Relaxed structures from a DFT study of CH3C(CH2)(CH3)N adsorbed on Si-terminated tetragonal WSi2(112)

They can include metastable forms and reference structures, such as a clean host or a free molecule. Learned potentials proposed many of the starting structures, and made any amorphous part.

A slab (C4H8NSi60W24), relaxed in rev-vdW-DF2 with the first 48 atoms held:
97
Lattice="12.8777 0 0 -3.2607 9.6582 0 0 0 25" pbc="T T F"
Si 3.079 3.092 6
Si 9.518 3.092 6
Si -0.154 6.311 6
Si 6.285 6.311 6
Si 3.051 9.531 6
Si 9.49 9.531 6
Si 5.51 2.3 6.67
Si 11.949 2.3 6.67
Si 2.276 5.519 6.67
Si 8.715 5.519 6.67
Si -0.957 8.739 6.67
Si 5.482 8.739 6.67
W 1.479 1.485 7.322
W 7.918 1.485 7.322
W 4.685 4.705 7.322
W 11.124 4.705 7.322
W 1.451 7.924 7.322
W 7.89 7.924 7.322
Si 3.887 0.671 7.973
Si 10.326 0.671 7.973
Si 0.654 3.89 7.973
Si 7.093 3.89 7.973
Si 3.86 7.109 7.973
Si 10.299 7.109 7.973
Si 3.085 3.098 8.643
Si 9.524 3.098 8.643
Si -0.148 6.317 8.643
Si 6.29 6.317 8.643
Si 3.057 9.537 8.643
Si 9.496 9.537 8.643
W 5.493 2.283 9.294
W 11.932 2.283 9.294
W 2.26 5.503 9.294
W 8.699 5.503 9.294
W -0.973 8.722 9.294
W 5.465 8.722 9.294
Si 1.462 1.468 9.946
Si 7.901 1.468 9.946
Si 4.668 4.688 9.946
Si 11.107 4.688 9.946
Si 1.435 7.907 9.946
Si 7.874 7.907 9.946
Si 3.893 0.676 10.616
Si 10.332 0.676 10.616
Si 0.66 3.896 10.616
Si 7.099 3.896 10.616
Si 3.866 7.115 10.616
Si 10.304 7.115 10.616
W 3.068 3.08 11.264
W 9.52 3.087 11.28
W -0.15 6.313 11.269
W 6.282 6.313 11.275
W 3.054 9.541 11.309
W 9.489 9.527 11.27
Si 5.496 2.299 11.905
Si 11.949 2.292 11.886
Si 2.259 5.527 11.888
Si 8.716 5.516 11.879
Si -0.941 8.727 11.86
Si 5.485 8.731 11.886
Si 1.455 1.472 12.728
Si 7.937 1.505 12.716
Si 4.654 4.678 12.711
Si 7.885 7.894 12.707
Si 11.111 4.689 12.768
Si 1.415 7.882 12.811
W 3.909 0.711 13.217
W 10.361 0.7 13.174
W 0.697 3.905 13.184
W 7.106 3.921 13.181
W 3.903 7.108 13.178
W 10.323 7.141 13.181
Si 3.267 9.406 13.849
Si 3.081 3.079 13.853
Si 9.495 3.085 13.895
Si -0.16 6.304 13.893
Si 6.266 6.257 13.895
Si 9.424 9.533 13.885
Si -1.11 8.963 14.32
Si 11.93 2.42 14.412
Si 2.447 5.438 14.416
Si 8.761 5.559 14.374
Si 5.76 8.602 14.413
Si 5.462 2.623 14.61
N 5.471 0.745 14.835
C 5.411 0.883 16.371
H 7.578 1.121 16.46
C 5.147 2.407 16.491
H 3.336 0.3 16.636
H 1.239 8.605 16.748
H 4.13 2.657 16.823
H 3.75 9.116 16.794
C 6.784 0.526 16.939
C 4.334 0.009 16.991
H 5.872 2.922 17.137
H 6.8 0.738 18.018
H 4.357 0.128 18.085

A slab (C4H8NSi60W24), relaxed in rev-vdW-DF2 with the first 48 atoms held:
97
Lattice="12.8777 0 0 -3.2607 9.6582 0 0 0 25" pbc="T T F"
Si 3.079 3.092 6
Si 9.518 3.092 6
Si -0.154 6.311 6
Si 6.285 6.311 6
Si 3.051 9.531 6
Si 9.49 9.531 6
Si 5.51 2.3 6.67
Si 11.949 2.3 6.67
Si 2.276 5.519 6.67
Si 8.715 5.519 6.67
Si -0.957 8.739 6.67
Si 5.482 8.739 6.67
W 1.479 1.485 7.322
W 7.918 1.485 7.322
W 4.685 4.705 7.322
W 11.124 4.705 7.322
W 1.451 7.924 7.322
W 7.89 7.924 7.322
Si 3.887 0.671 7.973
Si 10.326 0.671 7.973
Si 0.654 3.89 7.973
Si 7.093 3.89 7.973
Si 3.86 7.109 7.973
Si 10.299 7.109 7.973
Si 3.085 3.098 8.643
Si 9.524 3.098 8.643
Si -0.148 6.317 8.643
Si 6.29 6.317 8.643
Si 3.057 9.537 8.643
Si 9.496 9.537 8.643
W 5.493 2.283 9.294
W 11.932 2.283 9.294
W 2.26 5.503 9.294
W 8.699 5.503 9.294
W -0.973 8.722 9.294
W 5.465 8.722 9.294
Si 1.462 1.468 9.946
Si 7.901 1.468 9.946
Si 4.668 4.688 9.946
Si 11.107 4.688 9.946
Si 1.435 7.907 9.946
Si 7.874 7.907 9.946
Si 3.893 0.676 10.616
Si 10.332 0.676 10.616
Si 0.66 3.896 10.616
Si 7.099 3.896 10.616
Si 3.866 7.115 10.616
Si 10.304 7.115 10.616
W 3.078 3.089 11.305
W 9.508 3.095 11.277
W -0.158 6.305 11.282
W 6.282 6.312 11.28
W 3.059 9.529 11.27
W 9.489 9.53 11.262
Si 5.495 2.319 11.906
Si 11.944 2.295 11.887
Si 2.274 5.521 11.894
Si 8.716 5.522 11.882
Si -0.944 8.72 11.87
Si 5.474 8.736 11.883
Si 1.436 1.471 12.734
Si 7.923 1.477 12.667
Si 7.86 7.905 12.735
Si 4.656 4.701 12.807
Si 11.087 4.699 12.761
Si 1.405 7.926 12.762
W 3.937 0.678 13.124
W 10.348 0.711 13.186
W 0.67 3.909 13.187
W 7.11 3.929 13.201
W 3.883 7.162 13.181
W 10.335 7.154 13.214
Si 9.402 9.524 13.841
Si 9.447 3.096 13.891
Si 2.988 3.243 13.932
Si -0.204 6.335 13.915
Si 6.255 6.32 13.896
Si 3.036 9.521 13.877
Si 5.714 2.165 14.421
Si 11.804 2.551 14.403
Si 8.686 5.679 14.376
Si 2.141 5.772 14.415
Si 5.532 8.784 14.402
Si -1.167 9.262 14.483
N 3.906 1.994 14.913
C 2.213 0.54 16.182
H 1.292 1.144 16.234
C 3.46 1.457 16.288
H 1.549 9.39 16.331
H 2.322 3.261 16.751
C 4.604 0.648 16.906
H 5.533 1.239 16.974
H -1.065 9.511 17.042
C 3.157 2.676 17.166
H 4.041 3.33 17.235
H 4.319 0.354 17.927
H 2.879 2.358 18.182

A slab (C4H8NSi60W24), relaxed in rev-vdW-DF2 with the first 48 atoms held:
97
Lattice="12.8777 0 0 -3.2607 9.6582 0 0 0 25" pbc="T T F"
Si 3.079 3.092 6
Si 9.518 3.092 6
Si -0.154 6.311 6
Si 6.285 6.311 6
Si 3.051 9.531 6
Si 9.49 9.531 6
Si 5.51 2.3 6.67
Si 11.949 2.3 6.67
Si 2.276 5.519 6.67
Si 8.715 5.519 6.67
Si -0.957 8.739 6.67
Si 5.482 8.739 6.67
W 1.479 1.485 7.322
W 7.918 1.485 7.322
W 4.685 4.705 7.322
W 11.124 4.705 7.322
W 1.451 7.924 7.322
W 7.89 7.924 7.322
Si 3.887 0.671 7.973
Si 10.326 0.671 7.973
Si 0.654 3.89 7.973
Si 7.093 3.89 7.973
Si 3.86 7.109 7.973
Si 10.299 7.109 7.973
Si 3.085 3.098 8.643
Si 9.524 3.098 8.643
Si -0.148 6.317 8.643
Si 6.29 6.317 8.643
Si 3.057 9.537 8.643
Si 9.496 9.537 8.643
W 5.493 2.283 9.294
W 11.932 2.283 9.294
W 2.26 5.503 9.294
W 8.699 5.503 9.294
W -0.973 8.722 9.294
W 5.465 8.722 9.294
Si 1.462 1.468 9.946
Si 7.901 1.468 9.946
Si 4.668 4.688 9.946
Si 11.107 4.688 9.946
Si 1.435 7.907 9.946
Si 7.874 7.907 9.946
Si 3.893 0.676 10.616
Si 10.332 0.676 10.616
Si 0.66 3.896 10.616
Si 7.099 3.896 10.616
Si 3.866 7.115 10.616
Si 10.304 7.115 10.616
W 3.075 3.085 11.278
W 9.515 3.093 11.28
W -0.152 6.313 11.282
W 6.293 6.31 11.275
W 3.05 9.53 11.298
W 9.479 9.533 11.277
Si 5.508 2.303 11.891
Si 11.943 2.3 11.884
Si 2.294 5.5 11.865
Si 8.71 5.515 11.883
Si -0.961 8.733 11.887
Si 5.467 8.758 11.906
Si 11.1 4.689 12.74
Si 1.414 7.912 12.738
Si 7.893 7.912 12.673
Si 1.439 1.48 12.756
Si 7.89 1.481 12.806
Si 4.637 4.706 12.765
W 3.905 7.121 13.111
W 3.901 0.695 13.179
W 10.339 0.705 13.205
W 0.692 3.928 13.207
W 7.116 3.941 13.181
W 10.326 7.149 13.19
Si 6.223 0.023 13.919
Si 3.037 3.118 13.902
Si 9.49 3.101 13.896
Si -0.224 6.309 13.885
Si 6.261 6.293 13.893
Si 9.414 9.533 13.891
Si 5.389 2.531 14.413
Si 11.92 2.458 14.379
Si 8.759 5.575 14.396
Si 2.103 5.932 14.445
Si 5.657 8.591 14.43
Si -1.107 9.001 14.395
N 3.842 8.419 14.918
C 2.714 6.442 16.194
H 1.377 8.859 16.224
C 3.333 7.877 16.283
H 3.493 5.692 16.422
H 5.327 7.175 16.835
C 2.292 8.853 16.835
H 5.954 0.22 16.866
H 1.933 6.34 16.965
C 4.538 7.837 17.227
H 4.958 8.845 17.374
H 2.018 8.563 17.861
H 4.231 7.443 18.208

A slab (C4H8NSi60W24), relaxed in rev-vdW-DF2 with the first 48 atoms held:
97
Lattice="12.8777 0 0 -3.2607 9.6582 0 0 0 25" pbc="T T F"
Si 3.079 3.092 6
Si 9.518 3.092 6
Si -0.154 6.311 6
Si 6.285 6.311 6
Si 3.051 9.531 6
Si 9.49 9.531 6
Si 5.51 2.3 6.67
Si 11.949 2.3 6.67
Si 2.276 5.519 6.67
Si 8.715 5.519 6.67
Si -0.957 8.739 6.67
Si 5.482 8.739 6.67
W 1.479 1.485 7.322
W 7.918 1.485 7.322
W 4.685 4.705 7.322
W 11.124 4.705 7.322
W 1.451 7.924 7.322
W 7.89 7.924 7.322
Si 3.887 0.671 7.973
Si 10.326 0.671 7.973
Si 0.654 3.89 7.973
Si 7.093 3.89 7.973
Si 3.86 7.109 7.973
Si 10.299 7.109 7.973
Si 3.085 3.098 8.643
Si 9.524 3.098 8.643
Si -0.148 6.317 8.643
Si 6.29 6.317 8.643
Si 3.057 9.537 8.643
Si 9.496 9.537 8.643
W 5.493 2.283 9.294
W 11.932 2.283 9.294
W 2.26 5.503 9.294
W 8.699 5.503 9.294
W -0.973 8.722 9.294
W 5.465 8.722 9.294
Si 1.462 1.468 9.946
Si 7.901 1.468 9.946
Si 4.668 4.688 9.946
Si 11.107 4.688 9.946
Si 1.435 7.907 9.946
Si 7.874 7.907 9.946
Si 3.893 0.676 10.616
Si 10.332 0.676 10.616
Si 0.66 3.896 10.616
Si 7.099 3.896 10.616
Si 3.866 7.115 10.616
Si 10.304 7.115 10.616
W 3.081 3.091 11.258
W 9.518 3.092 11.294
W -0.162 6.314 11.27
W 6.278 6.301 11.268
W 3.044 9.526 11.274
W 9.491 9.54 11.295
Si 5.507 2.292 11.885
Si 11.941 2.286 11.902
Si 2.277 5.521 11.874
Si 8.713 5.502 11.877
Si -0.964 8.73 11.89
Si 5.47 8.727 11.875
Si 1.48 1.53 12.609
Si 7.824 7.88 12.663
Si 7.887 1.474 12.768
Si 4.659 4.695 12.76
Si 11.102 4.696 12.758
Si 1.409 7.901 12.78
W 3.899 0.7 13.192
W 10.373 0.675 13.177
W 0.672 3.919 13.158
W 7.131 3.909 13.19
W 3.889 7.139 13.185
W 10.329 7.159 13.187
Si 3.006 3.09 13.857
Si 9.51 3.085 13.912
Si -0.212 6.308 13.901
Si 6.238 6.318 13.898
Si 2.984 9.53 13.883
Si 9.225 9.301 14.067
Si 5.388 2.521 14.379
Si 2.173 5.695 14.357
Si 8.623 5.729 14.361
Si 5.372 8.975 14.37
Si 11.872 2.483 14.498
Si -1.155 9.071 14.459
N 0.715 0.079 15.37
H 1.931 2.557 16.11
C 12.141 1.923 16.315
C 0.486 0.976 16.54
H 11.211 1.41 16.611
H 2.623 1.135 16.942
C 1.738 1.788 16.872
H -0.623 2.805 16.967
H 8.919 9.066 17.485
C 0.168 0.043 17.724
H 1.605 2.297 17.838
H -2.232 9.048 17.935
H -0.06 0.629 18.627

A slab (C4H8NSi60W24), relaxed in rev-vdW-DF2 with the first 48 atoms held:
97
Lattice="12.8777 0 0 -3.2607 9.6582 0 0 0 25" pbc="T T F"
Si 3.079 3.092 6
Si 9.518 3.092 6
Si -0.154 6.311 6
Si 6.285 6.311 6
Si 3.051 9.531 6
Si 9.49 9.531 6
Si 5.51 2.3 6.67
Si 11.949 2.3 6.67
Si 2.276 5.519 6.67
Si 8.715 5.519 6.67
Si -0.957 8.739 6.67
Si 5.482 8.739 6.67
W 1.479 1.485 7.322
W 7.918 1.485 7.322
W 4.685 4.705 7.322
W 11.124 4.705 7.322
W 1.451 7.924 7.322
W 7.89 7.924 7.322
Si 3.887 0.671 7.973
Si 10.326 0.671 7.973
Si 0.654 3.89 7.973
Si 7.093 3.89 7.973
Si 3.86 7.109 7.973
Si 10.299 7.109 7.973
Si 3.085 3.098 8.643
Si 9.524 3.098 8.643
Si -0.148 6.317 8.643
Si 6.29 6.317 8.643
Si 3.057 9.537 8.643
Si 9.496 9.537 8.643
W 5.493 2.283 9.294
W 11.932 2.283 9.294
W 2.26 5.503 9.294
W 8.699 5.503 9.294
W -0.973 8.722 9.294
W 5.465 8.722 9.294
Si 1.462 1.468 9.946
Si 7.901 1.468 9.946
Si 4.668 4.688 9.946
Si 11.107 4.688 9.946
Si 1.435 7.907 9.946
Si 7.874 7.907 9.946
Si 3.893 0.676 10.616
Si 10.332 0.676 10.616
Si 0.66 3.896 10.616
Si 7.099 3.896 10.616
Si 3.866 7.115 10.616
Si 10.304 7.115 10.616
W 3.076 3.091 11.258
W 9.514 3.086 11.264
W -0.163 6.308 11.258
W 6.283 6.309 11.272
W 3.048 9.531 11.262
W 9.483 9.523 11.264
Si 5.495 2.287 11.889
Si 11.961 2.287 11.885
Si 2.269 5.522 11.88
Si 8.707 5.497 11.857
Si 5.481 8.733 11.881
Si -0.974 8.743 11.966
Si 7.888 1.468 12.745
Si 1.431 7.907 12.737
Si 1.46 1.469 12.753
Si 4.651 4.688 12.753
Si 11.093 4.679 12.753
Si 7.865 7.924 12.752
W 10.353 0.697 13.173
W 0.681 3.924 13.171
W 7.12 3.913 13.185
W 3.891 7.137 13.166
W 10.315 7.1 13.179
W 3.923 0.705 13.301
Si 3.034 3.122 13.85
Si 9.468 3.089 13.869
Si -0.167 6.312 13.86
Si 6.229 6.325 13.88
Si 3.034 9.519 13.863
Si 9.461 9.592 13.874
Si 8.603 5.719 14.328
Si 5.476 2.457 14.394
Si 11.827 2.527 14.403
Si 2.226 5.665 14.406
Si 5.408 8.929 14.396
Si -1.488 8.43 14.98
N -0.175 9.561 14.972
H 1.548 8.089 16.514
C -0.043 9.573 16.483
H 5.382 0.121 16.613
H 1.922 1.649 16.695
H 3.667 2.036 16.701
C -1.18 8.55 16.84
C 1.329 9.083 16.935
C 2.912 1.306 17.035
H -0.812 7.63 17.318
H -1.987 8.976 17.452
H 1.366 9.016 18.034
H 2.923 1.289 18.136
